Relaxed structures from a DFT study of Mg in place of Zn at the 180° domain wall on (11-20) in wurtzite ZnO

They can include metastable forms and reference structures, such as a clean host or a free molecule. Learned potentials proposed many of the starting structures, and made any amorphous part.

The defect with the wall at one place (MgO120Zn119), relaxed in r2SCAN+rVV10:
240
Lattice="10.3901 0 0 0 11.1751 0 -0.0021 2.7935 24.3539" pbc="T T T"
O 2.777 3.074 0.855
Zn 4.806 3.091 0.864
O 7.972 3.074 0.854
Zn 10.001 3.091 0.864
O 0.179 4.936 0.855
Zn 2.208 4.92 0.864
O 5.374 4.937 0.855
Zn 7.403 4.92 0.864
O 2.777 8.662 0.855
Zn 4.806 8.679 0.864
O 7.972 8.662 0.854
Zn 10.001 8.678 0.864
O 0.179 10.524 0.854
Zn 2.208 10.507 0.864
O 5.374 10.524 0.855
Zn 7.403 10.507 0.863
Zn 4.766 0.283 2.454
Zn 9.961 0.283 2.453
O 0.197 2.142 2.461
Zn 2.169 2.14 2.454
O 5.392 2.142 2.461
Zn 7.364 2.14 2.453
O 2.795 5.869 2.462
Zn 4.766 5.871 2.454
O 7.99 5.868 2.461
Zn 9.961 5.87 2.454
O 0.197 7.729 2.46
Zn 2.169 7.727 2.454
O 5.392 7.73 2.461
Zn 7.364 7.727 2.453
O 2.794 11.456 2.462
O 7.99 11.456 2.46
O 2.791 3.072 4.072
Zn 4.762 3.076 4.073
O 7.986 3.072 4.07
Zn 9.957 3.076 4.074
O 0.194 4.938 4.071
Zn 2.165 4.934 4.074
O 5.388 4.938 4.071
Zn 7.36 4.933 4.072
O 2.791 8.66 4.072
Zn 4.762 8.664 4.073
O 7.986 8.659 4.07
Zn 9.957 8.664 4.072
O 0.194 10.525 4.069
Zn 2.165 10.521 4.074
O 5.388 10.526 4.071
Zn 7.359 10.521 4.071
O 0.193 2.143 5.685
Zn 2.165 2.142 5.685
O 5.388 2.144 5.685
Zn 7.361 2.142 5.684
O 2.791 5.867 5.685
Zn 4.763 5.868 5.685
O 7.986 5.866 5.684
Zn 9.958 5.867 5.684
O 0.193 7.73 5.683
Zn 2.165 7.729 5.685
O 5.388 7.731 5.685
Zn 7.361 7.729 5.683
O 2.791 11.455 5.685
Zn 4.763 11.456 5.685
O 7.985 11.454 5.682
Zn 9.958 11.456 5.682
O 2.791 3.072 7.299
Zn 4.762 3.076 7.296
O 7.986 3.072 7.296
Zn 9.958 3.075 7.298
O 0.193 4.936 7.297
Zn 2.165 4.934 7.297
O 5.388 4.938 7.298
Zn 7.359 4.933 7.294
O 2.791 8.659 7.298
Zn 4.762 8.664 7.295
O 7.986 8.659 7.296
Zn 9.957 8.663 7.293
O 0.195 10.524 7.293
Zn 2.166 10.521 7.296
O 5.387 10.526 7.299
Zn 7.358 10.521 7.292
O 0.196 2.141 8.911
Zn 2.167 2.141 8.917
O 5.392 2.141 8.908
Zn 7.364 2.139 8.914
O 2.794 5.868 8.909
Zn 4.766 5.87 8.916
O 7.989 5.868 8.906
Zn 9.961 5.869 8.914
O 0.198 7.727 8.904
Zn 2.169 7.727 8.916
O 5.39 7.73 8.909
Zn 7.362 7.726 8.912
O 2.793 11.455 8.912
Zn 4.765 11.458 8.917
O 7.99 11.456 8.902
Zn 9.963 11.453 8.911
O 2.78 3.072 10.517
Zn 4.808 3.09 10.506
O 7.968 3.076 10.512
Zn 9.999 3.094 10.511
O 0.18 4.939 10.514
Zn 2.209 4.917 10.507
O 5.373 4.937 10.515
Zn 7.402 4.922 10.504
O 2.775 8.666 10.515
Zn 4.805 8.681 10.506
O 7.971 8.657 10.512
Zn 10 8.678 10.498
O 0.165 10.526 10.516
Zn 2.198 10.508 10.506
O 5.38 10.525 10.516
Zn 7.407 10.504 10.497
Zn 2.824 2.119 12.236
O 4.85 2.138 12.225
Zn 8.014 2.136 12.236
O 10.04 2.139 12.223
Zn 0.217 5.889 12.233
O 2.246 5.869 12.225
Zn 5.412 5.886 12.234
O 7.441 5.869 12.225
Zn 2.813 7.715 12.235
O 4.842 7.732 12.225
Zn 8.013 7.714 12.234
O 10.041 7.735 12.225
Mg 0.221 11.469 12.226
O 2.214 11.46 12.231
Zn 5.437 11.473 12.236
O 7.471 11.452 12.22
Zn 0.254 3.081 13.815
O 2.229 3.075 13.829
Zn 5.45 3.078 13.826
O 7.422 3.076 13.834
Zn 2.853 4.934 13.824
O 4.825 4.936 13.831
Zn 8.049 4.936 13.825
O 10.02 4.94 13.831
Zn 0.254 8.667 13.832
O 2.229 8.666 13.832
Zn 5.451 8.665 13.824
O 7.423 8.661 13.832
Zn 2.859 10.526 13.818
O 4.83 10.527 13.827
Zn 8.057 10.516 13.835
O 10.026 10.526 13.827
Zn 2.854 2.141 15.444
O 4.827 2.145 15.441
Zn 8.055 2.14 15.444
O 10.027 2.144 15.438
Zn 0.261 5.87 15.445
O 2.232 5.867 15.441
Zn 5.454 5.871 15.444
O 7.425 5.866 15.442
Zn 2.857 7.729 15.443
O 4.829 7.733 15.441
Zn 8.052 7.726 15.446
O 10.023 7.73 15.445
Zn 0.258 11.452 15.444
O 2.232 11.453 15.44
Zn 5.454 11.459 15.444
O 7.426 11.455 15.443
Zn 0.259 3.073 17.052
O 2.231 3.074 17.055
Zn 5.454 3.075 17.054
O 7.426 3.073 17.055
Zn 2.856 4.936 17.054
O 4.829 4.937 17.055
Zn 8.051 4.935 17.055
O 10.024 4.936 17.055
Zn 0.259 8.662 17.057
O 2.231 8.661 17.055
Zn 5.454 8.662 17.055
O 7.426 8.661 17.056
Zn 2.856 10.524 17.053
O 4.829 10.525 17.055
Zn 8.051 10.524 17.056
O 10.023 10.524 17.057
Zn 2.856 2.143 18.669
O 4.829 2.144 18.668
Zn 8.051 2.142 18.669
O 10.024 2.144 18.667
Zn 0.258 5.868 18.669
O 2.231 5.867 18.668
Zn 5.454 5.868 18.669
O 7.426 5.867 18.668
Zn 2.856 7.73 18.669
O 4.829 7.731 18.668
Zn 8.051 7.73 18.669
O 10.023 7.73 18.669
Zn 0.259 11.457 18.67
O 2.231 11.455 18.668
Zn 5.453 11.456 18.669
O 7.426 11.455 18.669
Zn 0.259 3.076 20.278
O 2.231 3.072 20.282
Zn 5.454 3.077 20.279
O 7.426 3.072 20.281
Zn 2.857 4.934 20.279
O 4.828 4.938 20.282
Zn 8.052 4.934 20.279
O 10.023 4.938 20.282
Zn 0.259 8.664 20.28
O 2.231 8.66 20.282
Zn 5.454 8.664 20.279
O 7.426 8.66 20.282
Zn 2.857 10.522 20.279
O 4.828 10.526 20.282
Zn 8.052 10.521 20.28
O 10.023 10.526 20.282
Zn 0.255 5.87 21.899
O 2.227 5.869 21.892
Zn 5.45 5.871 21.899
O 7.422 5.869 21.891
Zn 2.853 7.727 21.899
O 4.824 7.73 21.892
Zn 8.048 7.727 21.899
O 10.02 7.729 21.892
Zn 0.255 11.458 21.899
O 2.227 11.456 21.892
Zn 5.45 11.458 21.899
O 7.422 11.456 21.892
Zn 2.853 13.315 21.899
O 4.824 13.317 21.891
Zn 8.048 13.315 21.899
O 10.02 13.317 21.891
Zn 0.216 3.091 23.488
O 2.245 3.074 23.498
Zn 5.41 3.091 23.489
O 7.439 3.074 23.497
Zn 2.813 4.92 23.489
O 4.842 4.937 23.498
Zn 8.008 4.919 23.488
O 10.037 4.936 23.498
Zn 0.216 8.678 23.489
O 2.245 8.662 23.498
Zn 5.41 8.678 23.489
O 7.439 8.661 23.498
Zn 2.813 10.507 23.489
O 4.842 10.524 23.498
Zn 8.008 10.507 23.488
O 10.037 10.524 23.498

The defect with the wall at one place (MgO120Zn119), relaxed in r2SCAN+rVV10:
240
Lattice="10.3901 0 0 0 11.1751 0 -0.0021 2.7935 24.3539" pbc="T T T"
O 2.783 3.074 0.858
Zn 4.812 3.091 0.867
O 7.978 3.074 0.859
Zn 10.007 3.091 0.868
O 0.185 4.936 0.859
Zn 2.214 4.919 0.868
O 5.381 4.936 0.858
Zn 7.41 4.919 0.868
O 2.783 8.661 0.859
Zn 4.812 8.678 0.867
O 7.978 8.662 0.859
Zn 10.007 8.678 0.868
O 0.185 10.524 0.858
Zn 2.214 10.507 0.867
O 5.38 10.524 0.858
Zn 7.409 10.507 0.868
Zn 4.772 0.283 2.457
Zn 9.968 0.283 2.457
O 0.203 2.142 2.465
Zn 2.175 2.139 2.457
O 5.398 2.142 2.464
Zn 7.37 2.139 2.458
O 2.801 5.868 2.465
Zn 4.772 5.87 2.457
O 7.996 5.868 2.465
Zn 9.968 5.87 2.458
O 0.203 7.729 2.465
Zn 2.175 7.727 2.458
O 5.398 7.729 2.465
Zn 7.37 7.727 2.458
O 2.8 11.456 2.464
O 7.996 11.456 2.465
O 2.797 3.072 4.074
Zn 4.769 3.076 4.077
O 7.992 3.072 4.075
Zn 9.964 3.076 4.077
O 0.2 4.938 4.075
Zn 2.171 4.933 4.077
O 5.394 4.938 4.075
Zn 7.366 4.934 4.077
O 2.798 8.659 4.075
Zn 4.769 8.664 4.077
O 7.992 8.66 4.075
Zn 9.963 8.664 4.077
O 0.2 10.525 4.074
Zn 2.172 10.521 4.076
O 5.394 10.526 4.074
Zn 7.366 10.521 4.077
O 0.199 2.144 5.689
Zn 2.172 2.142 5.687
O 5.394 2.144 5.688
Zn 7.367 2.143 5.688
O 2.797 5.867 5.688
Zn 4.769 5.868 5.688
O 7.992 5.866 5.688
Zn 9.964 5.867 5.688
O 0.199 7.73 5.688
Zn 2.172 7.729 5.687
O 5.395 7.731 5.688
Zn 7.367 7.729 5.689
O 2.798 11.455 5.687
Zn 4.771 11.456 5.688
O 7.992 11.454 5.689
Zn 9.965 11.457 5.687
O 2.797 3.073 7.301
Zn 4.769 3.074 7.302
O 7.992 3.074 7.301
Zn 9.965 3.073 7.305
O 0.199 4.937 7.302
Zn 2.172 4.935 7.302
O 5.394 4.937 7.302
Zn 7.367 4.936 7.303
O 2.797 8.66 7.301
Zn 4.77 8.662 7.302
O 7.992 8.661 7.302
Zn 9.965 8.662 7.301
O 0.2 10.525 7.3
Zn 2.173 10.523 7.3
O 5.395 10.524 7.302
Zn 7.368 10.524 7.303
O 0.197 2.144 8.92
Zn 2.169 2.14 8.912
O 5.396 2.144 8.915
Zn 7.368 2.141 8.913
O 2.798 5.865 8.914
Zn 4.769 5.871 8.913
O 7.992 5.867 8.916
Zn 9.964 5.87 8.913
O 0.2 7.731 8.913
Zn 2.171 7.727 8.912
O 5.395 7.733 8.916
Zn 7.367 7.729 8.914
O 2.797 11.454 8.913
Zn 4.769 11.458 8.912
O 7.991 11.453 8.917
Zn 9.966 11.452 8.913
O 2.802 3.076 10.523
Zn 4.773 3.078 10.531
O 7.994 3.075 10.528
Zn 9.969 3.08 10.541
O 0.203 4.939 10.527
Zn 2.175 4.935 10.533
O 5.398 4.936 10.526
Zn 7.37 4.934 10.534
O 2.801 8.661 10.524
Zn 4.772 8.664 10.534
O 7.994 8.666 10.527
Zn 9.969 8.666 10.527
O 0.197 10.525 10.531
Zn 2.166 10.516 10.522
O 5.393 10.527 10.53
Zn 7.364 10.526 10.537
O 0.185 2.14 12.134
Zn 2.211 2.136 12.121
O 5.373 2.139 12.132
Zn 7.399 2.121 12.121
O 2.782 5.869 12.132
Zn 4.811 5.886 12.123
O 7.977 5.87 12.133
Zn 10.006 5.888 12.125
O 0.183 7.735 12.134
Zn 2.212 7.715 12.123
O 5.38 7.731 12.133
Zn 7.409 7.715 12.124
O 2.754 11.452 12.136
Zn 4.788 11.473 12.122
O 8.009 11.462 12.125
Mg 10.003 11.47 12.132
Zn 0.225 3.094 13.848
O 2.255 3.076 13.845
O 7.442 3.072 13.841
O 4.849 4.937 13.843
O 10.042 4.938 13.844
O 2.253 8.658 13.846
O 7.446 8.67 13.843
O 4.843 10.526 13.841
Zn 8.025 10.512 13.848
O 10.059 10.527 13.842
Zn 5.414 3.091 13.853
Zn 2.82 4.922 13.853
Zn 8.014 4.918 13.851
Zn 0.224 8.679 13.861
Zn 5.417 8.681 13.852
Zn 2.817 10.505 13.86
Zn 2.859 2.14 15.444
O 4.831 2.141 15.45
Zn 8.054 2.141 15.441
O 10.026 2.142 15.447
Zn 0.261 5.87 15.444
Zn 5.456 5.871 15.443
O 7.428 5.869 15.449
Zn 2.861 7.726 15.445
O 4.832 7.731 15.449
Zn 8.053 7.729 15.441
Zn 0.26 11.454 15.448
Zn 5.458 11.458 15.44
O 7.43 11.456 15.446
O 2.233 5.868 15.452
O 10.024 7.728 15.454
O 2.233 11.457 15.455
Zn 0.265 3.076 17.061
O 2.236 3.072 17.061
Zn 5.46 3.076 17.062
O 7.432 3.073 17.059
Zn 2.862 4.933 17.063
O 4.834 4.938 17.059
Zn 8.057 4.935 17.061
O 10.029 4.937 17.061
Zn 0.265 8.664 17.065
O 2.236 8.659 17.061
Zn 5.461 8.665 17.062
O 7.432 8.66 17.06
Zn 2.864 10.521 17.065
O 4.835 10.526 17.058
Zn 8.056 10.522 17.06
O 10.028 10.525 17.065
Zn 2.861 2.141 18.674
O 4.834 2.143 18.673
Zn 8.056 2.142 18.672
O 10.029 2.144 18.673
Zn 0.264 5.868 18.674
O 2.236 5.867 18.674
Zn 5.458 5.868 18.673
O 7.431 5.867 18.673
Zn 2.861 7.729 18.674
O 4.834 7.731 18.673
Zn 8.056 7.73 18.673
O 10.029 7.73 18.675
Zn 0.264 11.457 18.676
O 2.236 11.454 18.675
Zn 5.459 11.456 18.672
O 7.431 11.455 18.673
Zn 0.264 3.076 20.284
O 2.236 3.072 20.287
Zn 5.46 3.076 20.283
O 7.431 3.072 20.286
Zn 2.862 4.933 20.284
O 4.833 4.938 20.286
Zn 8.057 4.934 20.284
O 10.028 4.938 20.287
Zn 0.265 8.664 20.285
O 2.236 8.659 20.287
Zn 5.459 8.664 20.284
O 7.431 8.66 20.286
Zn 2.862 10.521 20.285
O 4.834 10.526 20.285
Zn 8.057 10.521 20.283
O 10.028 10.525 20.288
Zn 0.261 5.87 21.903
O 2.232 5.868 21.896
Zn 5.456 5.87 21.903
O 7.428 5.868 21.896
Zn 2.858 7.727 21.904
O 4.83 7.729 21.896
Zn 8.053 7.727 21.903
O 10.025 7.729 21.897
Zn 0.261 11.458 21.904
O 2.232 11.456 21.896
Zn 5.456 11.458 21.903
O 7.427 11.456 21.896
Zn 2.859 13.314 21.904
O 4.83 13.317 21.895
Zn 8.053 13.314 21.903
O 10.025 13.317 21.896
Zn 0.221 3.091 23.492
O 2.25 3.074 23.502
Zn 5.417 3.091 23.492
O 7.446 3.074 23.502
Zn 2.819 4.919 23.493
O 4.848 4.936 23.502
Zn 8.014 4.919 23.493
O 10.043 4.936 23.502
Zn 0.221 8.678 23.494
O 2.25 8.661 23.502
Zn 5.417 8.678 23.493
O 7.446 8.661 23.502
Zn 2.819 10.506 23.493
O 4.848 10.523 23.502
Zn 8.014 10.507 23.493
O 10.043 10.523 23.503

The defect with the wall at one place (MgO120Zn119), relaxed in r2SCAN+rVV10:
240
Lattice="10.3901 0 0 0 11.1751 0 -0.0021 2.7935 24.3539" pbc="T T T"
O 2.784 3.074 0.86
Zn 4.813 3.09 0.869
O 7.978 3.073 0.859
Zn 10.007 3.09 0.869
O 0.186 4.936 0.86
Zn 2.215 4.919 0.869
O 5.381 4.936 0.86
Zn 7.41 4.919 0.869
O 2.784 8.661 0.86
Zn 4.813 8.678 0.869
O 7.978 8.661 0.859
Zn 10.007 8.678 0.869
O 0.186 10.524 0.859
Zn 2.215 10.507 0.868
O 5.381 10.524 0.859
Zn 7.41 10.507 0.869
Zn 4.773 0.283 2.459
Zn 9.968 0.283 2.458
O 0.203 2.142 2.466
Zn 2.175 2.139 2.459
O 5.399 2.141 2.466
Zn 7.37 2.139 2.459
O 2.801 5.868 2.466
Zn 4.773 5.87 2.459
O 7.996 5.868 2.466
Zn 9.968 5.87 2.459
O 0.204 7.729 2.466
Zn 2.175 7.727 2.458
O 5.399 7.729 2.466
Zn 7.371 7.727 2.459
O 2.801 11.456 2.466
O 7.996 11.455 2.466
O 2.797 3.072 4.076
Zn 4.769 3.076 4.079
O 7.992 3.072 4.077
Zn 9.964 3.076 4.079
O 0.2 4.938 4.076
Zn 2.171 4.933 4.078
O 5.395 4.938 4.076
Zn 7.366 4.934 4.079
O 2.797 8.659 4.075
Zn 4.769 8.664 4.078
O 7.993 8.659 4.076
Zn 9.964 8.663 4.078
O 0.2 10.525 4.076
Zn 2.171 10.521 4.078
O 5.395 10.525 4.076
Zn 7.367 10.521 4.079
O 0.2 2.143 5.691
Zn 2.172 2.142 5.689
O 5.395 2.143 5.69
Zn 7.367 2.142 5.69
O 2.797 5.867 5.689
Zn 4.77 5.868 5.689
O 7.992 5.867 5.69
Zn 9.965 5.867 5.689
O 0.2 7.729 5.688
Zn 2.172 7.729 5.688
O 5.395 7.73 5.689
Zn 7.367 7.73 5.689
O 2.798 11.455 5.688
Zn 4.77 11.456 5.689
O 7.992 11.454 5.69
Zn 9.964 11.456 5.688
O 2.796 3.073 7.303
Zn 4.769 3.074 7.304
O 7.992 3.074 7.303
Zn 9.964 3.073 7.305
O 0.199 4.936 7.303
Zn 2.171 4.935 7.302
O 5.394 4.937 7.303
Zn 7.367 4.936 7.303
O 2.797 8.661 7.301
Zn 4.77 8.662 7.303
O 7.991 8.661 7.303
Zn 9.964 8.661 7.301
O 0.2 10.524 7.301
Zn 2.172 10.524 7.3
O 5.394 10.525 7.303
Zn 7.367 10.524 7.305
O 0.196 2.142 8.92
Zn 2.169 2.143 8.916
O 5.395 2.144 8.917
Zn 7.368 2.143 8.918
O 2.797 5.867 8.915
Zn 4.77 5.869 8.917
O 7.991 5.868 8.917
Zn 9.963 5.868 8.916
O 0.2 7.73 8.914
Zn 2.172 7.729 8.914
O 5.394 7.732 8.916
Zn 7.367 7.732 8.918
Zn 9.966 11.45 8.916
O 2.796 11.455 8.914
Zn 4.769 11.457 8.916
O 7.991 11.454 8.919
O 2.795 3.075 10.528
Zn 4.767 3.077 10.527
O 7.991 3.072 10.532
Zn 9.965 3.082 10.533
O 0.199 4.942 10.53
Zn 2.171 4.937 10.526
O 5.394 4.938 10.53
Zn 7.365 4.933 10.528
O 2.796 8.659 10.528
Zn 4.768 8.665 10.527
O 7.991 8.664 10.53
Zn 9.965 8.668 10.521
O 0.193 10.531 10.537
Zn 2.164 10.518 10.519
O 5.389 10.528 10.532
Zn 7.36 10.527 10.534
O 0.195 2.136 12.141
O 5.393 2.14 12.139
Zn 7.363 2.133 12.147
Zn 2.167 2.151 12.147
O 2.8 5.871 12.139
Zn 4.772 5.873 12.146
O 7.995 5.87 12.139
Zn 9.966 5.876 12.147
O 0.2 7.735 12.14
Zn 2.171 7.729 12.146
O 5.399 7.731 12.139
Zn 7.371 7.729 12.147
O 2.782 11.458 12.138
Zn 4.755 11.46 12.147
O 8.012 11.457 12.14
Mg 9.973 11.459 12.149
O 2.781 3.078 13.746
Zn 4.81 3.092 13.736
O 7.975 3.074 13.744
Zn 10.006 3.097 13.733
O 0.184 4.941 13.745
Zn 2.214 4.924 13.737
O 5.378 4.937 13.745
Zn 7.407 4.919 13.735
O 2.782 8.66 13.746
Zn 4.811 8.678 13.736
O 7.975 8.665 13.746
Zn 10.008 8.682 13.744
O 0.181 10.527 13.743
Zn 2.21 10.504 13.743
O 5.373 10.527 13.743
Zn 7.4 10.511 13.729
Zn 2.819 2.127 15.465
O 4.848 2.144 15.456
Zn 8.016 2.126 15.464
O 10.045 2.141 15.452
Zn 0.222 5.885 15.467
O 2.251 5.869 15.458
Zn 5.417 5.885 15.465
O 7.446 5.868 15.455
Zn 2.821 7.714 15.467
O 4.85 7.731 15.456
Zn 8.012 7.715 15.464
O 10.042 7.729 15.459
Zn 0.222 11.466 15.464
O 2.252 11.456 15.459
Zn 5.416 11.473 15.465
O 7.444 11.456 15.453
Zn 0.261 3.075 17.052
O 2.233 3.075 17.063
Zn 5.457 3.077 17.055
O 7.428 3.074 17.061
Zn 2.859 4.933 17.056
O 4.831 4.936 17.062
Zn 8.054 4.933 17.054
O 10.026 4.934 17.063
Zn 0.261 8.665 17.057
O 2.233 8.663 17.063
Zn 5.457 8.665 17.056
O 7.428 8.662 17.063
Zn 2.86 10.522 17.057
O 4.831 10.524 17.063
Zn 8.053 10.522 17.052
O 10.024 10.523 17.064
O 4.834 2.145 18.672
O 10.029 2.145 18.672
Zn 0.265 5.869 18.675
O 2.236 5.866 18.673
Zn 5.46 5.87 18.675
O 7.432 5.866 18.672
Zn 2.862 7.727 18.676
O 4.834 7.732 18.673
Zn 8.058 7.727 18.675
O 10.029 7.731 18.674
Zn 0.265 11.458 18.675
O 2.236 11.454 18.674
Zn 5.46 11.459 18.675
O 7.432 11.453 18.671
Zn 2.863 13.315 18.675
Zn 8.058 13.315 18.674
Zn 0.265 3.076 20.282
O 2.237 3.072 20.286
Zn 5.46 3.077 20.283
O 7.432 3.072 20.286
Zn 2.863 4.934 20.283
O 4.834 4.938 20.286
Zn 8.058 4.933 20.283
O 10.029 4.938 20.287
Zn 0.265 8.664 20.284
O 2.237 8.66 20.287
Zn 5.46 8.664 20.283
O 7.432 8.659 20.286
Zn 2.863 10.521 20.284
O 4.834 10.526 20.286
Zn 8.058 10.521 20.282
O 10.029 10.525 20.286
Zn 0.262 5.87 21.904
O 2.233 5.868 21.896
Zn 5.457 5.87 21.904
O 7.429 5.868 21.896
Zn 2.859 7.727 21.904
O 4.831 7.729 21.896
Zn 8.054 7.727 21.903
O 10.026 7.729 21.896
Zn 0.262 11.458 21.904
O 2.234 11.456 21.897
Zn 5.457 11.458 21.904
O 7.429 11.455 21.895
Zn 2.859 13.314 21.903
O 4.831 13.317 21.896
Zn 8.055 13.314 21.903
O 10.026 13.317 21.896
Zn 0.223 3.09 23.493
O 2.252 3.073 23.503
Zn 5.418 3.09 23.493
O 7.447 3.073 23.502
Zn 2.82 4.919 23.493
O 4.849 4.936 23.503
Zn 8.015 4.919 23.493
O 10.044 4.936 23.503
Zn 0.222 8.678 23.494
O 2.251 8.661 23.503
Zn 5.418 8.678 23.493
O 7.446 8.661 23.503
Zn 2.82 10.507 23.494
O 4.849 10.524 23.503
Zn 8.015 10.507 23.493
O 10.044 10.524 23.503

The defect with the wall at one place (MgO120Zn119), relaxed in r2SCAN+rVV10:
240
Lattice="10.3901 0 0 0 11.1751 0 -0.0021 2.7935 24.3539" pbc="T T T"
O 2.783 3.074 0.859
Zn 4.812 3.091 0.869
O 7.978 3.074 0.86
Zn 10.007 3.091 0.869
O 0.185 4.937 0.86
Zn 2.214 4.92 0.869
O 5.38 4.937 0.86
Zn 7.409 4.92 0.869
O 2.783 8.662 0.859
Zn 4.812 8.678 0.869
O 7.978 8.662 0.86
Zn 10.007 8.679 0.868
O 0.185 10.524 0.859
Zn 2.214 10.507 0.868
O 5.38 10.524 0.859
Zn 7.409 10.507 0.869
Zn 4.772 0.283 2.458
Zn 9.967 0.283 2.458
O 0.203 2.142 2.466
Zn 2.175 2.14 2.458
O 5.398 2.142 2.466
Zn 7.369 2.14 2.459
O 2.8 5.869 2.466
Zn 4.772 5.871 2.458
O 7.995 5.869 2.466
Zn 9.967 5.871 2.459
O 0.203 7.73 2.466
Zn 2.175 7.727 2.458
O 5.398 7.73 2.466
Zn 7.37 7.727 2.458
O 2.8 11.456 2.465
O 7.995 11.456 2.466
O 2.797 3.072 4.076
Zn 4.768 3.077 4.078
O 7.992 3.072 4.076
Zn 9.963 3.076 4.079
O 0.199 4.938 4.076
Zn 2.171 4.934 4.078
O 5.394 4.938 4.076
Zn 7.365 4.934 4.078
O 2.797 8.66 4.075
Zn 4.768 8.664 4.078
O 7.992 8.66 4.076
Zn 9.963 8.664 4.078
O 0.199 10.525 4.075
Zn 2.171 10.521 4.077
O 5.394 10.526 4.076
Zn 7.365 10.521 4.079
O 0.199 2.143 5.69
Zn 2.171 2.143 5.689
O 5.394 2.144 5.689
Zn 7.367 2.142 5.689
O 2.797 5.867 5.689
Zn 4.769 5.868 5.689
O 7.991 5.867 5.689
Zn 9.964 5.867 5.689
O 0.199 7.73 5.688
Zn 2.172 7.729 5.688
O 5.394 7.731 5.689
Zn 7.367 7.73 5.689
O 2.797 11.455 5.688
Zn 4.77 11.456 5.689
O 7.991 11.455 5.69
Zn 9.964 11.456 5.688
O 2.796 3.073 7.302
Zn 4.769 3.074 7.303
O 7.991 3.074 7.303
Zn 9.964 3.073 7.304
O 0.199 4.936 7.302
Zn 2.171 4.936 7.302
O 5.394 4.937 7.302
Zn 7.366 4.936 7.303
O 2.797 8.661 7.301
Zn 4.77 8.662 7.303
O 7.992 8.661 7.302
Zn 9.964 8.661 7.3
O 0.2 10.524 7.3
Zn 2.172 10.524 7.3
O 5.394 10.525 7.303
Zn 7.367 10.524 7.305
O 0.197 2.143 8.918
Zn 2.17 2.143 8.915
O 5.395 2.143 8.916
Zn 7.368 2.143 8.916
O 2.797 5.867 8.914
Zn 4.77 5.868 8.916
O 7.991 5.868 8.916
Zn 9.963 5.868 8.914
O 0.2 7.73 8.913
Zn 2.172 7.729 8.914
O 5.394 7.731 8.916
Zn 7.367 7.731 8.917
Zn 9.966 11.45 8.914
O 2.796 11.455 8.914
Zn 4.769 11.456 8.915
O 7.991 11.454 8.918
O 2.797 3.075 10.528
Zn 4.769 3.075 10.529
O 7.991 3.073 10.531
Zn 9.966 3.079 10.535
O 0.2 4.941 10.529
Zn 2.172 4.938 10.529
O 5.394 4.937 10.529
Zn 7.367 4.935 10.53
O 2.797 8.66 10.528
Zn 4.769 8.662 10.529
O 7.991 8.664 10.529
Zn 9.966 8.664 10.523
O 0.195 10.527 10.533
Zn 2.167 10.519 10.521
O 5.39 10.527 10.531
Zn 7.362 10.528 10.536
O 0.196 2.139 12.142
O 5.391 2.142 12.142
Zn 7.361 2.133 12.14
Zn 2.167 2.15 12.14
O 2.797 5.868 12.142
Zn 4.769 5.872 12.14
O 7.992 5.867 12.143
Zn 9.963 5.875 12.14
O 0.197 7.737 12.142
Zn 2.169 7.729 12.14
O 5.395 7.733 12.142
Zn 7.368 7.729 12.14
O 2.781 11.454 12.142
Zn 4.753 11.458 12.14
O 8.01 11.455 12.142
Mg 9.974 11.457 12.14
O 0.199 10.527 13.747
O 5.394 10.525 13.75
O 2.8 3.077 13.754
Zn 4.772 3.077 13.76
O 7.995 3.074 13.75
Zn 9.97 3.081 13.754
O 0.203 4.939 13.752
Zn 2.175 4.936 13.76
O 5.398 4.936 13.752
Zn 7.37 4.933 13.759
O 2.8 8.661 13.753
Zn 4.772 8.665 13.759
O 7.995 8.665 13.752
Zn 9.969 8.667 13.766
Zn 2.171 10.517 13.768
Zn 7.365 10.526 13.752
Zn 2.212 2.126 15.349
Zn 7.412 2.126 15.349
Zn 7.409 7.715 15.348
O 0.182 2.141 15.356
O 5.382 2.143 15.358
O 2.783 5.868 15.36
Zn 4.812 5.885 15.35
O 7.976 5.868 15.358
Zn 10.005 5.884 15.35
O 0.185 7.729 15.361
Zn 2.214 7.713 15.351
O 5.38 7.731 15.359
O 2.783 11.456 15.36
Zn 4.812 11.472 15.35
O 7.977 11.454 15.356
Zn 10.01 11.466 15.351
Zn 0.221 3.09 17.076
O 2.25 3.074 17.069
Zn 5.419 3.09 17.078
O 7.447 3.074 17.069
Zn 2.821 4.918 17.079
O 4.85 4.936 17.07
Zn 8.014 4.92 17.078
O 10.043 4.936 17.07
Zn 0.223 8.678 17.08
O 2.252 8.662 17.07
Zn 5.418 8.678 17.079
O 7.447 8.661 17.069
Zn 2.821 10.507 17.08
O 4.85 10.524 17.07
Zn 8.014 10.508 17.077
O 10.043 10.523 17.071
O 4.831 2.142 18.675
O 10.026 2.142 18.675
Zn 0.262 5.87 18.669
O 2.233 5.868 18.676
Zn 5.456 5.87 18.669
O 7.428 5.868 18.676
Zn 2.859 7.727 18.669
O 4.831 7.73 18.676
Zn 8.054 7.727 18.669
O 10.026 7.729 18.677
Zn 0.262 11.458 18.67
O 2.233 11.456 18.677
Zn 5.457 11.459 18.669
O 7.428 11.456 18.675
Zn 2.859 13.315 18.668
Zn 8.054 13.315 18.669
Zn 0.266 3.078 20.285
O 2.236 3.071 20.286
Zn 5.461 3.079 20.286
O 7.431 3.071 20.286
Zn 2.863 4.931 20.286
O 4.834 4.939 20.286
Zn 8.059 4.931 20.286
O 10.029 4.939 20.286
Zn 0.266 8.666 20.287
O 2.236 8.658 20.286
Zn 5.461 8.666 20.286
O 7.432 8.658 20.286
Zn 2.864 10.519 20.287
O 4.834 10.527 20.286
Zn 8.059 10.519 20.286
O 10.029 10.527 20.286
Zn 0.261 5.871 21.903
O 2.233 5.868 21.896
Zn 5.456 5.871 21.904
O 7.428 5.868 21.896
Zn 2.859 7.727 21.904
O 4.83 7.73 21.896
Zn 8.054 7.727 21.903
O 10.025 7.729 21.897
Zn 0.261 11.458 21.903
O 2.233 11.456 21.896
Zn 5.456 11.458 21.903
O 7.428 11.455 21.896
Zn 2.859 13.314 21.903
O 4.83 13.317 21.896
Zn 8.054 13.314 21.903
O 10.026 13.317 21.896
Zn 0.222 3.091 23.493
O 2.251 3.074 23.502
Zn 5.417 3.091 23.493
O 7.446 3.073 23.503
Zn 2.819 4.919 23.494
O 4.848 4.936 23.503
Zn 8.014 4.919 23.494
O 10.043 4.937 23.503
Zn 0.222 8.678 23.494
O 2.251 8.661 23.503
Zn 5.417 8.678 23.494
O 7.446 8.661 23.503
Zn 2.819 10.507 23.494
O 4.848 10.524 23.503
Zn 8.014 10.507 23.494
O 10.043 10.524 23.503
